Relaxed crystal structures

PtCOI2 (C2/c), relaxed in r2SCAN+D4:
{"group": "C2/c", "cell": {"a": 10.757, "b": 8.957, "c": 13.051, "beta": 112.08}, "sites": [["Pt", "8f", 0.1769, 0.0869, 0.0785], ["C", "8f", 0.1494, 0.4345, 0.9142], ["O", "8f", 0.0413, 0.4473, 0.9071], ["I", "8f", 0.0702, 0.1211, 0.4261], ["I", "8f", 0.2409, 0.1976, 0.7749]]}

IO3 (P-1), relaxed in r2SCAN+D4:
{"group": "P-1", "cell": {"a": 5.019, "b": 6.777, "c": 6.728, "alpha": 97.46, "beta": 104.82, "gamma": 96.36}, "sites": [["I", "2i", 0.0031, 0.1712, 0.1706], ["I", "2i", 0.7961, 0.2784, 0.6583], ["O", "2i", 0.2218, 0.0843, 0.9818], ["O", "2i", 0.2625, 0.3921, 0.2895], ["O", "2i", 0.7456, 0.2014, 0.3136], ["O", "2i", 0.7965, 0.3004, 0.9558], ["O", "2i", 0.7889, 0.9811, 0.6349], ["O", "2i", 0.1519, 0.3523, 0.6955]]}

PtI2 (R-3), relaxed in r2SCAN+D4:
{"group": "R-3", "cell": {"a": 14.5, "c": 9.842}, "sites": [["Pt", "18f", 0.1689, 0.1138, 0.1582], ["I", "18f", 0.2789, 0.0588, -0.0014], ["I", "18f", 0.0555, 0.1687, 0.3115]]}

I2O5 (C2/c), relaxed in r2SCAN+D4:
{"group": "C2/c", "cell": {"a": 8.962, "b": 4.556, "c": 11.989, "beta": 109.14}, "sites": [["I", "8f", 0.0868, 0.1166, 0.1318], ["O", "4e", 0, 0.2625, 0.25], ["O", "8f", 0.1164, 0.0116, 0.461], ["O", "8f", 0.1541, 0.233, 0.6938]]}

PtI8 (C2/m), relaxed in r2SCAN+D4:
{"group": "C2/m", "cell": {"a": 7.511, "b": 12.122, "c": 8.281, "beta": 91.02}, "sites": [["Pt", "2a", 0, 0, 0], ["I", "4h", 0, 0.1643, 0.5], ["I", "4i", 0.302, 0, 0.1785], ["I", "8j", 0.1598, 0.1581, 0.824]]}

Pt(IO3)2 (P-1), relaxed in r2SCAN+D4:
{"group": "P-1", "cell": {"a": 5.923, "b": 7.09, "c": 7.792, "alpha": 89.42, "beta": 66.1, "gamma": 68.61}, "sites": [["Pt", "2i", 0.2018, 0.0455, 0.039], ["I", "2i", 0.9714, 0.3021, 0.7377], ["I", "2i", 0.6261, 0.291, 0.3231], ["O", "2i", 0.2619, 0.1658, 0.7959], ["O", "2i", 0.8775, 0.0809, 0.7206], ["O", "2i", 0.9468, 0.3307, 0.1941], ["O", "2i", 0.5721, 0.245, 0.109], ["O", "2i", 0.1797, 0.2721, 0.4896], ["O", "2i", 0.4126, 0.5621, 0.3672]]}

PtC2O2I2 (Cmce), relaxed in r2SCAN+D4:
{"group": "Cmce", "cell": {"a": 10.06, "b": 8.79, "c": 8.808}, "sites": [["Pt", "4a", 0, 0, 0], ["C", "8d", 0.1902, 0, 0], ["O", "8d", 0.3024, 0, 0], ["I", "8f", 0, 0.2133, 0.2123]]}

CO2 (Pa-3), relaxed in r2SCAN+D4:
{"group": "Pa-3", "cell": {"a": 5.503}, "sites": [["C", "4a", 0, 0, 0], ["O", "8c", 0.1217, 0.1217, 0.1217]]}
